Relaxed structures from a DFT study of one CO molecule in amorphous SiBCN with 8% H (modelled as Si28B24N54C8H10)

They can include metastable forms, forms that only their symmetry keeps from distorting, and reference structures, such as a clean host or a free molecule. Many lattices were held, and may come from another functional. Learned potentials proposed many of the starting structures, and made any amorphous part.

A cell of the film with one added CO (24 B, 9 C, 10 H, 54 N, 1 O and 28 Si atoms), relaxed in r2SCAN+rVV10:
126
Lattice="10.9012 0.1096 -0.1954 0.1128 10.5023 0.195 -0.1975 0.1943 11.1791" pbc="T T T"
H 5.715 2.397 -0.05
N 1.048 0.572 0.005
B 2.423 1.236 0.048
N 5.034 3.927 0.123
B 7.4 7.065 0.081
Si 7.832 2.029 0.17
N 7.616 3.734 0.158
H 8.487 4.256 0.242
N 0.297 7.455 0.252
Si 3.372 3.779 0.49
N 10.832 3.087 0.702
B 9.883 7.256 0.655
B 1.653 7.609 0.805
Si 10.006 1.513 0.936
Si 3.515 9.648 0.893
N 2.733 2.297 1.005
Si 6.353 4.509 1.118
N 7.075 6.055 1.053
B 6.134 8.65 1.176
N 5.199 9.741 1.16
B 1.124 10.504 1.576
N 3.164 4.883 1.713
N 10.646 0.181 1.823
N 8.525 1.831 1.776
B 1.896 5.51 1.917
N 9.574 6.844 2.038
N 1.987 6.977 2.038
B 0.367 3.439 2.19
N 0.705 4.861 2.29
N 6.924 8.263 2.345
C 2.526 10.377 2.319
Si 7.871 6.794 2.382
Si 2.384 1.873 2.599
C 5.704 4.306 2.964
H 6.91 8.943 3.102
B 8.425 1.958 3.187
Si 3.882 4.47 3.166
Si 10.724 6.04 3.156
Si 10.695 0.81 3.424
C 0.629 2.358 3.368
N 3.467 2.75 3.591
Si 2.349 7.082 3.699
N 7.717 5.842 3.767
N 7.781 3.019 4.001
B 6.351 5.33 3.995
N 9.051 0.91 4.051
Si 2.882 9.972 4.057
Si 6.059 2.719 4.212
N 3.107 5.612 4.25
N 0.707 7.165 4.215
N 3.302 8.358 4.274
Si 8.527 4.463 4.466
C 10.308 4.712 4.533
N 1.23 10.392 4.644
N 6.439 0.937 4.739
N 3.867 0.343 4.927
B 7.978 0.48 4.99
B 3.433 2.985 5.04
H 4.021 8.121 4.952
Si 0.576 3.112 5.127
H 9.417 7.033 5.064
N 5.938 5.539 5.349
B 5.291 0.222 5.384
N 4.835 3.308 5.471
B 0.73 9.628 5.601
N 2.211 3.529 5.687
B 0.545 7.265 5.693
H 3.31 0.248 5.795
Si 2.606 5.227 5.909
N 10.008 6.862 5.892
B 4.971 4.667 5.983
B 9.9 5.335 6.008
N 8.268 4.916 6.217
N 1.646 6.571 6.389
N 7.678 7.833 6.434
Si 7.064 6.233 6.497
C 8.58 10.245 6.52
N 0.073 2.034 6.558
C 0.268 8.807 6.592
Si 9.409 8.321 6.827
N 5.562 9.934 6.82
N 4.023 5.274 6.897
Si 9.642 1.07 6.977
H 7.546 2.139 7.187
N 8.52 2.425 7.238
B 8.828 3.859 7.192
Si 7.153 9.316 7.234
C 10.271 4.439 7.286
H 2.483 0.79 7.795
B 0.057 2.95 7.767
B 1.577 6.613 7.792
N 2.72 10.277 7.932
N 6.229 6.146 8.021
Si 1.11 9.467 8.125
Si 4.378 9.683 8.121
Si 4.526 6.35 8.155
N 1.573 5.273 8.349
N 4.146 8.032 8.428
N 10.749 10.728 8.483
O 6.116 3.34 8.617
B 0.131 5.015 8.55
N 9.557 7.872 8.569
C 7.088 3.95 8.725
H 6.733 6.745 8.676
C 1.391 7.752 8.855
N 7.312 8.829 8.932
N 0.148 2.658 9.24
B 2.425 5.125 9.468
B 8.487 8.15 9.454
N 5.308 10.133 9.513
N 3.595 5.99 9.586
Si 10.581 1.218 9.684
N 10.553 5.472 9.7
Si 3.005 7.655 9.732
Si -0.074 7.125 9.783
B 6.246 9.069 9.837
H 5.028 4.296 10.32
N 2.013 4.258 10.495
N 9.064 1.441 10.588
Si 0.299 3.882 10.553
Si 4.961 0.502 10.743
N 3.271 0.695 10.68
N 8.554 7.6 10.855
N 6.08 1.706 11.027
N 6.182 8.251 11.03
N 2.632 8.446 11.267

A cell of the film with one added CO (24 B, 9 C, 10 H, 54 N, 1 O and 28 Si atoms), relaxed in r2SCAN+rVV10:
126
Lattice="10.9703 0.2068 0.0665 0.2069 11.0566 -0.1775 0.0675 -0.1808 11.4606" pbc="T T T"
Si 3.737 2.145 0.032
B 9.989 6.781 -0.021
H 2.226 0.419 0.113
B 4.807 7.309 0.115
Si 7.473 7.029 0.252
H 7.709 10.578 0.476
N 8.964 4.259 0.576
N 1.973 6.041 0.639
N 6.87 2.062 0.836
Si 3.359 5.003 0.844
N 4.837 5.976 0.89
B 10.235 4.783 1.122
N 10.469 6.228 1.26
Si 7.919 3.244 1.385
N 0.106 3.497 1.536
B 6.08 5.567 1.649
B 0.882 6.046 1.625
N 4.132 2.1 1.708
B 1.414 3.31 2.036
C 7.251 6.52 1.976
Si 5.741 2.321 2.091
N 6.363 4.064 2.17
N 2.773 4.206 2.28
N 8.9 2.523 2.624
H 1.52 1.24 2.746
N 1.866 2.184 2.681
B 10.101 3.368 2.702
B 3.26 2.726 2.829
H 4.324 9.834 2.812
N 1.19 5.815 3.062
H 6.664 4.316 3.154
B 2.589 5.392 3.232
N 4.493 10.674 3.367
C 6.218 1.432 3.641
B 5.942 10.999 3.585
N 10.208 4.311 3.74
Si 7.244 6.719 3.826
Si 8.069 1.717 3.943
B 0.51 4.868 3.95
N 5.546 7.371 4.04
N 3.749 2.985 4.245
N 3.534 5.658 4.312
N 6.645 10.026 4.397
N 8.64 0.182 4.491
N 7.331 5.081 4.498
B 4.722 6.365 4.732
B 3.985 10.59 4.74
Si 8.894 4.396 4.819
Si 4.941 2.032 4.945
H 9.535 0.286 4.972
Si 5.528 8.79 4.989
B 7.926 10.387 5.04
N 1.297 4.325 5.082
N 8.286 2.82 5.252
Si 3.01 4.199 5.269
N 8.182 7.323 5.3
N 3.798 9.281 5.325
H 8.414 8.305 5.419
N 4.024 0.72 5.744
O 0.506 8.93 5.778
N 9.848 5.372 5.923
Si 6.461 4.75 5.996
C 0.867 7.873 6.003
N 5.306 6.022 6.065
C 5.831 3.004 6.2
B 7.292 2.448 6.294
Si 0.205 4.249 6.398
N 8.256 9.945 6.385
H 9.126 10.342 6.735
Si 8.795 6.4 6.762
C 5.763 8.579 6.797
N 10.424 2.998 7.002
N 3.321 4.109 6.997
B 3.676 0.719 7.128
B 5.648 7.05 7.067
Si 3.958 9.08 7.067
C 7.687 4.933 7.428
N 7.861 1.928 7.489
Si 4.683 3.174 7.641
Si 7.04 9.613 7.596
H 0.6 0.966 7.743
Si 8.85 3.334 7.729
N 3.359 10.64 7.737
C 0.95 4.696 8.039
N 4.043 1.663 8.137
B 2.51 4.767 8.06
N 9.641 7.126 8.146
N 3.441 7.913 8.228
N 6.302 0.122 8.302
N 5.549 6.533 8.44
Si 0.158 2.925 8.53
B 7.215 1.242 8.555
B 4.132 6.638 8.633
N 0.902 1.323 8.657
Si 6.575 5.236 8.937
Si 10.987 6.294 8.96
N 7.555 8.873 9.082
Si 4.811 0.359 9.159
C 5.428 3.788 9.227
N 9.546 3.412 9.299
C 3.261 5.47 9.304
Si 2.019 0.223 9.363
Si 9.09 8.252 9.446
N 10.399 9.413 9.448
H 10.183 10.401 9.548
B 0.781 8.773 9.601
N 1.01 7.317 9.7
Si 3.486 8.835 9.74
N 1.923 9.667 9.747
N 4.865 9.855 9.803
N 7.291 1.793 9.891
B 6.034 2.514 9.892
B 4.097 4.282 9.905
Si 8.995 4.576 10.416
N 7.518 5.491 10.353
N 10.342 5.63 10.381
Si 6.4 9.265 10.4
Si 2.313 6.538 10.535
N 5.181 1.455 10.555
N 2.561 0.931 10.87
N 3.622 7.642 10.961
B 6.712 0.992 11.126
N 3.561 3.622 11.092
N 9.046 7.619 11.142
N 6.13 7.798 11.283
N 7.048 10.592 11.254

A cell of the film with one added CO (24 B, 9 C, 10 H, 54 N, 1 O and 28 Si atoms), relaxed in r2SCAN+rVV10:
126
Lattice="10.9703 0.2068 0.0665 0.2069 11.0566 -0.1775 0.0675 -0.1808 11.4606" pbc="T T T"
Si 3.738 2.144 0.037
B 9.992 6.785 -0.012
H 2.22 0.426 0.108
B 4.807 7.313 0.117
Si 7.473 7.032 0.255
H 7.687 10.565 0.497
N 8.967 4.259 0.581
N 1.977 6.036 0.641
Si 3.361 5.003 0.848
N 6.883 2.053 0.853
N 4.838 5.978 0.89
B 10.239 4.783 1.127
N 10.472 6.226 1.266
Si 7.926 3.245 1.393
N 0.11 3.497 1.542
C 0.86 9.091 1.474
B 6.081 5.57 1.65
B 0.886 6.053 1.628
N 4.136 2.099 1.713
O 1.114 10.126 1.869
B 1.419 3.311 2.041
C 7.25 6.523 1.979
Si 5.744 2.321 2.098
N 6.365 4.065 2.171
N 2.78 4.206 2.286
N 8.905 2.527 2.633
H 1.529 1.237 2.729
N 1.87 2.184 2.684
B 10.108 3.369 2.709
B 3.263 2.723 2.833
H 4.319 9.846 2.8
N 1.196 5.818 3.065
H 6.664 4.317 3.156
B 2.594 5.39 3.238
N 4.492 10.68 3.362
C 6.22 1.433 3.647
B 5.942 10.999 3.583
N 10.213 4.314 3.747
Si 7.243 6.717 3.831
Si 8.07 1.719 3.947
B 0.515 4.873 3.954
N 5.545 7.365 4.043
N 3.75 2.976 4.252
N 3.537 5.65 4.322
N 6.643 10.021 4.39
N 8.639 0.18 4.488
N 7.331 5.08 4.504
B 4.723 6.361 4.738
B 3.98 10.588 4.733
Si 8.897 4.397 4.824
H 9.53 0.289 4.974
Si 4.944 2.024 4.953
Si 5.519 8.789 4.987
B 7.92 10.385 5.036
N 1.301 4.331 5.09
N 8.289 2.82 5.258
Si 3.013 4.19 5.277
N 8.18 7.324 5.304
N 3.785 9.275 5.308
H 8.426 8.303 5.412
N 4.029 0.71 5.749
N 9.852 5.374 5.929
Si 6.461 4.749 6.004
N 5.306 6.023 6.073
C 5.834 2.997 6.209
B 7.297 2.447 6.303
Si 0.206 4.25 6.403
N 8.248 9.949 6.383
H 9.104 10.37 6.741
Si 8.8 6.407 6.765
C 5.745 8.59 6.797
N 10.426 3.001 7.008
N 3.321 4.087 7.009
B 3.663 0.693 7.13
B 5.642 7.057 7.071
Si 3.923 9.081 7.054
C 7.689 4.938 7.432
N 7.87 1.934 7.499
Si 7.035 9.61 7.595
H 0.607 0.982 7.747
Si 4.684 3.153 7.651
Si 8.853 3.344 7.734
N 3.281 10.626 7.699
C 0.953 4.703 8.042
N 4.052 1.628 8.149
B 2.513 4.76 8.069
N 9.649 7.131 8.147
N 3.43 7.91 8.226
N 6.329 0.123 8.326
N 5.548 6.539 8.445
Si 0.16 2.929 8.537
B 7.236 1.249 8.569
B 4.13 6.639 8.635
N 0.904 1.332 8.665
Si 6.575 5.24 8.939
Si 10.989 6.298 8.967
N 7.554 8.863 9.078
Si 4.849 0.375 9.187
C 5.431 3.786 9.23
Si 2.024 0.219 9.349
N 9.548 3.42 9.304
C 3.264 5.47 9.31
Si 9.092 8.253 9.449
N 10.399 9.416 9.462
B 0.782 8.774 9.609
H 10.184 10.404 9.565
N 1.01 7.319 9.706
Si 3.481 8.838 9.734
N 1.921 9.669 9.762
N 4.864 9.861 9.786
N 7.304 1.802 9.906
B 6.048 2.523 9.905
B 4.101 4.282 9.91
Si 8.995 4.581 10.423
N 7.516 5.494 10.357
N 10.341 5.636 10.387
Si 6.401 9.264 10.392
Si 2.314 6.54 10.541
N 5.196 1.466 10.57
N 2.575 0.925 10.862
N 3.623 7.649 10.963
B 6.73 0.993 11.138
N 3.565 3.621 11.097
N 9.046 7.623 11.148
N 7.055 10.589 11.249
N 6.13 7.804 11.284

A cell of the film with one added CO (24 B, 9 C, 10 H, 54 N, 1 O and 28 Si atoms), relaxed in r2SCAN+rVV10:
126
Lattice="10.9703 0.2068 0.0665 0.2069 11.0566 -0.1775 0.0675 -0.1808 11.4606" pbc="T T T"
Si 3.739 2.144 0.034
B 9.995 6.783 -0.019
H 2.215 0.426 0.107
B 4.811 7.314 0.112
Si 7.475 7.035 0.253
H 7.752 10.579 0.425
N 8.97 4.262 0.579
N 1.981 6.044 0.642
N 6.882 2.061 0.843
Si 3.365 5.004 0.846
N 4.842 5.979 0.888
B 10.241 4.785 1.124
N 10.476 6.231 1.262
C 10.061 10.695 1.266
Si 7.924 3.249 1.389
N 0.111 3.498 1.538
O 11.17 10.733 1.524
B 6.085 5.571 1.648
B 0.89 6.048 1.627
N 4.138 2.099 1.709
B 1.421 3.31 2.036
C 7.254 6.523 1.977
Si 5.747 2.321 2.092
N 6.367 4.067 2.17
N 2.781 4.204 2.282
N 8.906 2.529 2.629
H 1.53 1.233 2.716
N 1.871 2.18 2.676
B 10.108 3.373 2.706
B 3.264 2.721 2.829
H 4.321 9.847 2.797
N 1.198 5.814 3.063
H 6.665 4.319 3.155
B 2.596 5.388 3.235
N 4.498 10.679 3.361
C 6.223 1.434 3.643
B 5.947 10.999 3.579
N 10.213 4.317 3.743
Si 7.245 6.72 3.829
Si 8.069 1.723 3.946
B 0.516 4.872 3.952
N 5.547 7.367 4.041
N 3.75 2.976 4.248
N 3.54 5.65 4.318
N 6.649 10.022 4.388
N 8.643 0.187 4.492
N 7.333 5.082 4.502
B 4.725 6.362 4.735
B 3.985 10.589 4.731
Si 8.898 4.4 4.821
Si 4.946 2.026 4.949
H 9.529 0.303 4.986
Si 5.524 8.791 4.984
B 7.925 10.388 5.035
N 1.302 4.33 5.088
N 8.29 2.824 5.255
Si 3.015 4.19 5.273
N 8.181 7.325 5.302
N 3.791 9.278 5.309
H 8.428 8.304 5.411
N 4.032 0.712 5.745
N 9.854 5.376 5.926
Si 6.463 4.752 6.001
N 5.308 6.024 6.07
C 5.835 3 6.204
B 7.298 2.45 6.298
Si 0.207 4.251 6.4
N 8.253 9.949 6.382
H 9.11 10.368 6.74
Si 8.802 6.408 6.763
C 5.75 8.589 6.795
N 10.428 3.001 7.005
N 3.322 4.092 7.004
B 3.669 0.699 7.127
B 5.645 7.057 7.069
Si 3.931 9.081 7.053
C 7.691 4.938 7.43
N 7.871 1.934 7.492
Si 4.686 3.158 7.647
Si 7.038 9.612 7.593
H 0.61 0.983 7.742
Si 8.854 3.342 7.731
N 3.3 10.63 7.704
C 0.954 4.704 8.039
N 4.052 1.637 8.144
B 2.514 4.762 8.065
N 9.651 7.132 8.145
N 3.432 7.911 8.223
N 6.324 0.125 8.316
N 5.549 6.54 8.442
Si 0.161 2.93 8.534
B 7.231 1.249 8.562
B 4.131 6.64 8.633
N 0.906 1.332 8.662
Si 6.576 5.241 8.937
Si 10.991 6.299 8.965
N 7.556 8.867 9.076
Si 4.843 0.372 9.178
C 5.431 3.789 9.227
Si 2.027 0.222 9.349
N 9.549 3.418 9.301
C 3.264 5.47 9.306
Si 9.094 8.255 9.445
N 10.4 9.418 9.46
H 10.185 10.409 9.536
B 0.784 8.778 9.608
N 1.008 7.321 9.713
Si 3.484 8.838 9.732
N 1.924 9.671 9.753
N 4.865 9.861 9.786
N 7.302 1.802 9.898
B 6.046 2.523 9.899
B 4.1 4.283 9.907
Si 8.996 4.58 10.419
N 7.519 5.495 10.355
N 10.344 5.632 10.383
Si 6.402 9.268 10.393
Si 2.317 6.541 10.538
N 5.194 1.464 10.564
N 2.572 0.928 10.862
N 3.628 7.647 10.956
B 6.722 0.995 11.131
N 3.565 3.623 11.094
N 9.05 7.622 11.143
N 7.051 10.593 11.246
N 6.133 7.804 11.28

A cell of the film with one added CO (24 B, 9 C, 10 H, 54 N, 1 O and 28 Si atoms), relaxed in r2SCAN+rVV10:
126
Lattice="10.9703 0.2068 0.0665 0.2069 11.0566 -0.1775 0.0675 -0.1808 11.4606" pbc="T T T"
Si 3.732 2.14 0.026
B 9.985 6.781 -0.024
H 2.227 0.409 0.099
B 4.802 7.308 0.108
Si 7.467 7.028 0.246
H 7.698 10.566 0.471
N 8.96 4.259 0.574
N 1.971 6.038 0.636
N 6.872 2.054 0.836
Si 3.356 4.999 0.839
N 4.833 5.973 0.883
B 10.231 4.783 1.119
N 10.466 6.229 1.257
Si 7.917 3.242 1.381
N 0.102 3.495 1.531
B 6.076 5.565 1.642
B 0.88 6.043 1.621
N 4.129 2.095 1.702
B 1.41 3.306 2.029
C 7.245 6.518 1.97
Si 5.737 2.317 2.086
N 6.359 4.061 2.163
N 2.771 4.199 2.275
N 8.897 2.521 2.62
H 1.52 1.23 2.72
N 1.862 2.177 2.671
B 10.098 3.364 2.698
B 3.256 2.717 2.822
H 4.309 9.84 2.795
O 1.146 9.251 2.906
H 6.658 4.313 3.148
N 1.188 5.807 3.058
B 2.586 5.383 3.228
N 4.484 10.674 3.356
C 6.213 1.428 3.635
B 5.935 10.995 3.575
N 10.204 4.307 3.737
Si 7.238 6.714 3.821
Si 8.062 1.715 3.938
B 0.507 4.863 3.945
N 5.538 7.362 4.033
C 0.729 9.251 3.965
N 3.742 2.973 4.24
N 3.53 5.646 4.31
N 6.636 10.019 4.384
N 8.631 0.179 4.484
N 7.325 5.077 4.494
B 4.717 6.357 4.727
B 3.977 10.585 4.729
Si 8.89 4.393 4.814
Si 4.937 2.023 4.941
H 9.518 0.288 4.978
Si 5.516 8.784 4.979
B 7.914 10.381 5.029
N 1.293 4.323 5.082
N 8.282 2.817 5.247
Si 3.006 4.187 5.266
N 8.176 7.319 5.292
N 3.781 9.273 5.306
H 8.427 8.298 5.399
N 4.022 0.709 5.739
N 9.846 5.37 5.918
Si 6.456 4.746 5.993
N 5.3 6.018 6.062
C 5.827 2.996 6.196
B 7.289 2.444 6.291
Si 0.198 4.244 6.394
N 8.244 9.94 6.375
H 9.114 10.337 6.727
Si 8.795 6.403 6.755
C 5.743 8.581 6.788
N 10.418 2.995 6.999
N 3.315 4.092 6.996
B 3.664 0.7 7.121
B 5.637 7.05 7.062
Si 3.927 9.075 7.051
C 7.683 4.933 7.422
N 7.859 1.928 7.486
Si 4.678 3.158 7.639
Si 7.03 9.606 7.586
H 0.598 0.972 7.738
Si 8.844 3.335 7.726
N 3.31 10.628 7.708
C 0.946 4.697 8.033
N 4.043 1.64 8.136
B 2.505 4.758 8.058
N 9.642 7.125 8.139
N 3.425 7.905 8.218
N 6.31 0.118 8.306
N 5.541 6.533 8.435
Si 0.152 2.923 8.528
B 7.22 1.241 8.554
B 4.123 6.634 8.627
N 0.898 1.325 8.655
Si 6.569 5.235 8.93
Si 10.982 6.293 8.959
N 7.548 8.862 9.07
Si 4.825 0.363 9.165
C 5.424 3.784 9.22
Si 2.015 0.216 9.347
N 9.54 3.413 9.296
C 3.256 5.465 9.3
Si 9.086 8.25 9.438
N 10.393 9.412 9.449
B 0.775 8.771 9.602
H 10.177 10.399 9.557
N 1.002 7.315 9.703
Si 3.477 8.832 9.728
N 1.916 9.664 9.747
N 4.859 9.853 9.784
N 7.292 1.793 9.891
B 6.036 2.515 9.891
B 4.093 4.278 9.9
N 7.51 5.489 10.348
Si 8.989 4.576 10.414
N 10.337 5.628 10.379
Si 6.395 9.26 10.386
Si 2.308 6.535 10.532
N 5.184 1.456 10.555
N 2.564 0.922 10.858
N 3.619 7.64 10.951
B 6.716 0.989 11.124
N 3.557 3.617 11.087
N 9.04 7.618 11.136
N 7.045 10.586 11.242
N 6.125 7.798 11.276

A cell of the film with one added CO (24 B, 9 C, 10 H, 54 N, 1 O and 28 Si atoms), relaxed in r2SCAN+rVV10:
126
Lattice="10.9703 0.2068 0.0665 0.2069 11.0566 -0.1775 0.0675 -0.1808 11.4606" pbc="T T T"
Si 3.64 2.132 0.035
B 9.894 6.773 -0.014
H 2.126 0.411 0.107
B 4.709 7.301 0.116
Si 7.375 7.02 0.254
H 7.586 10.554 0.5
N 8.869 4.247 0.579
N 1.88 6.024 0.64
Si 3.263 4.99 0.847
N 6.785 2.041 0.85
N 4.741 5.966 0.889
B 10.141 4.77 1.125
N 10.375 6.213 1.263
Si 7.827 3.232 1.391
C 0.719 9.087 1.491
N 10.982 3.691 1.607
B 5.984 5.557 1.649
B 0.789 6.041 1.627
N 4.038 2.087 1.711
B 1.32 3.297 2.039
C 7.152 6.51 1.978
O 0.924 10.105 1.954
Si 5.646 2.309 2.096
N 6.267 4.053 2.17
N 2.681 4.193 2.284
N 8.807 2.514 2.631
H 1.428 1.224 2.732
N 1.772 2.17 2.683
B 10.009 3.357 2.708
B 3.164 2.71 2.832
H 4.221 9.833 2.8
N 1.098 5.804 3.064
H 6.566 4.305 3.155
B 2.496 5.377 3.237
N 4.394 10.667 3.362
C 6.122 1.42 3.646
B 5.843 10.987 3.583
N 10.114 4.302 3.745
Si 7.144 6.705 3.83
Si 7.971 1.707 3.946
B 0.416 4.861 3.953
N 5.446 7.354 4.042
N 3.651 2.964 4.251
N 3.439 5.638 4.321
N 6.544 10.009 4.39
N 8.54 0.168 4.487
N 7.232 5.067 4.503
B 4.625 6.349 4.737
B 3.882 10.576 4.733
Si 8.798 4.385 4.822
H 9.432 0.276 4.971
Si 4.845 2.012 4.952
Si 5.421 8.777 4.986
B 7.822 10.373 5.035
N 1.203 4.319 5.089
N 8.191 2.808 5.257
Si 2.915 4.178 5.276
N 8.081 7.311 5.303
N 3.687 9.263 5.308
H 8.326 8.291 5.412
N 3.93 0.698 5.748
N 9.753 5.362 5.927
Si 6.363 4.737 6.003
N 5.208 6.01 6.071
C 5.736 2.985 6.207
B 7.199 2.435 6.301
N 8.151 9.937 6.382
Si 11.078 4.445 6.468
H 9.008 10.355 6.739
Si 8.702 6.394 6.764
C 5.647 8.577 6.796
N 10.328 2.988 7.006
N 3.222 4.076 7.007
B 3.566 0.682 7.129
B 5.544 7.044 7.07
Si 3.827 9.069 7.054
C 7.591 4.926 7.431
N 7.772 1.922 7.496
Si 4.586 3.142 7.65
Si 6.937 9.598 7.594
H 0.51 0.97 7.745
Si 8.755 3.331 7.733
N 3.189 10.615 7.701
C 0.855 4.691 8.04
N 3.954 1.618 8.147
B 2.414 4.748 8.068
N 9.55 7.119 8.146
N 3.332 7.898 8.226
N 6.229 0.111 8.323
N 5.449 6.527 8.444
B 7.136 1.236 8.567
Si 11.032 3.124 8.602
B 4.031 6.627 8.634
N 0.806 1.32 8.664
Si 6.477 5.228 8.938
Si 10.891 6.286 8.965
N 7.456 8.851 9.077
Si 4.749 0.362 9.184
C 5.333 3.775 9.228
Si 1.926 0.208 9.349
N 9.45 3.408 9.302
C 3.165 5.458 9.309
Si 8.995 8.241 9.448
N 10.301 9.404 9.462
B 0.683 8.762 9.609
H 10.086 10.392 9.563
N 0.912 7.307 9.706
Si 3.384 8.826 9.734
N 1.824 9.657 9.761
N 4.767 9.848 9.786
N 7.206 1.789 9.904
B 5.949 2.511 9.903
B 4.002 4.27 9.909
Si 8.897 4.569 10.421
N 7.418 5.482 10.356
N 10.243 5.623 10.385
Si 6.304 9.251 10.392
Si 2.216 6.528 10.54
N 5.097 1.453 10.568
N 2.477 0.913 10.861
N 3.525 7.637 10.961
B 6.631 0.981 11.136
N 3.467 3.609 11.095
N 8.948 7.61 11.146
N 6.957 10.578 11.247
N 6.032 7.791 11.284

A cell of the film with one added CO (24 B, 9 C, 10 H, 54 N, 1 O and 28 Si atoms), relaxed in r2SCAN+rVV10:
126
Lattice="10.9703 0.2068 0.0665 0.2069 11.0566 -0.1775 0.0675 -0.1808 11.4606" pbc="T T T"
Si 3.799 2.123 0.028
B 10.054 6.77 -0.025
H 2.253 0.419 0.122
B 4.871 7.301 0.115
Si 7.537 7.017 0.248
H 7.744 10.555 0.5
N 9.029 4.25 0.574
N 2.036 6.015 0.631
N 6.935 2.051 0.83
Si 3.43 4.993 0.84
N 4.902 5.967 0.887
B 10.3 4.774 1.117
N 10.536 6.219 1.258
Si 7.988 3.23 1.379
N 0.173 3.487 1.526
B 6.145 5.559 1.644
B 0.95 6.026 1.621
N 4.193 2.057 1.717
B 1.48 3.305 2.028
C 7.318 6.505 1.972
O 1.826 9.866 2.045
Si 5.811 2.318 2.087
N 6.422 4.054 2.162
N 2.847 4.189 2.274
C 2.323 8.87 2.296
N 8.971 2.507 2.614
H 1.546 1.244 2.736
N 1.924 2.178 2.681
B 10.17 3.352 2.693
B 3.321 2.727 2.829
H 3.92 0.259 2.874
H 6.721 4.302 3.149
N 1.256 5.786 3.057
B 2.657 5.377 3.232
N 4.583 10.684 3.354
C 6.289 1.428 3.626
B 5.995 10.989 3.566
N 10.276 4.288 3.737
Si 7.31 6.696 3.825
Si 8.133 1.699 3.93
B 0.577 4.845 3.948
N 5.615 7.334 4.037
N 3.819 2.968 4.239
N 3.596 5.636 4.316
N 6.673 10.026 4.412
N 8.683 0.158 4.481
N 7.397 5.056 4.495
B 4.79 6.337 4.731
B 4.045 10.596 4.747
Si 8.961 4.372 4.815
Si 5.008 2.006 4.943
H 9.579 0.255 4.961
Si 5.581 8.762 4.966
B 7.959 10.377 5.04
N 1.363 4.305 5.085
N 8.354 2.796 5.246
Si 3.076 4.177 5.27
N 8.248 7.301 5.295
N 3.867 9.29 5.312
H 8.482 8.284 5.409
N 4.038 0.728 5.753
N 9.915 5.349 5.92
Si 6.528 4.726 5.995
N 5.37 5.994 6.066
C 5.897 2.977 6.201
B 7.36 2.424 6.289
Si 0.268 4.225 6.397
N 8.308 9.924 6.377
H 9.179 10.318 6.727
Si 8.865 6.384 6.755
C 5.814 8.557 6.782
N 10.488 2.976 7.005
N 3.384 4.079 6.999
B 3.707 0.706 7.141
B 5.707 7.029 7.062
Si 4.013 9.068 7.059
C 7.754 4.915 7.425
N 7.93 1.908 7.486
Si 4.749 3.147 7.642
Si 7.094 9.589 7.586
Si 8.913 3.317 7.729
N 3.387 10.619 7.728
H 0.655 0.95 7.755
C 1.014 4.681 8.036
B 2.575 4.742 8.061
N 9.711 7.111 8.138
N 4.101 1.638 8.152
N 3.496 7.895 8.219
N 6.367 0.103 8.299
N 5.61 6.517 8.437
Si 0.22 2.908 8.534
B 7.282 1.222 8.55
B 4.193 6.621 8.629
N 0.962 1.307 8.667
Si 6.639 5.22 8.932
Si 11.05 6.279 8.959
N 7.614 8.852 9.072
Si 4.885 0.345 9.164
C 5.495 3.769 9.224
N 9.608 3.397 9.3
C 3.326 5.448 9.303
Si 2.078 0.201 9.365
Si 9.153 8.237 9.437
N 10.461 9.397 9.447
B 0.842 8.755 9.604
H 10.245 10.383 9.566
N 1.073 7.299 9.701
Si 3.545 8.818 9.732
N 1.983 9.648 9.756
N 4.927 9.838 9.791
N 7.356 1.773 9.888
B 6.102 2.497 9.892
B 4.168 4.263 9.905
N 7.58 5.477 10.349
Si 9.057 4.565 10.414
N 10.405 5.615 10.379
Si 6.464 9.248 10.393
Si 2.378 6.517 10.53
N 5.248 1.438 10.556
N 2.623 0.911 10.874
N 3.687 7.624 10.951
B 6.785 0.974 11.123
N 3.64 3.603 11.099
N 9.11 7.606 11.135
N 7.119 10.575 11.245
N 6.195 7.786 11.279
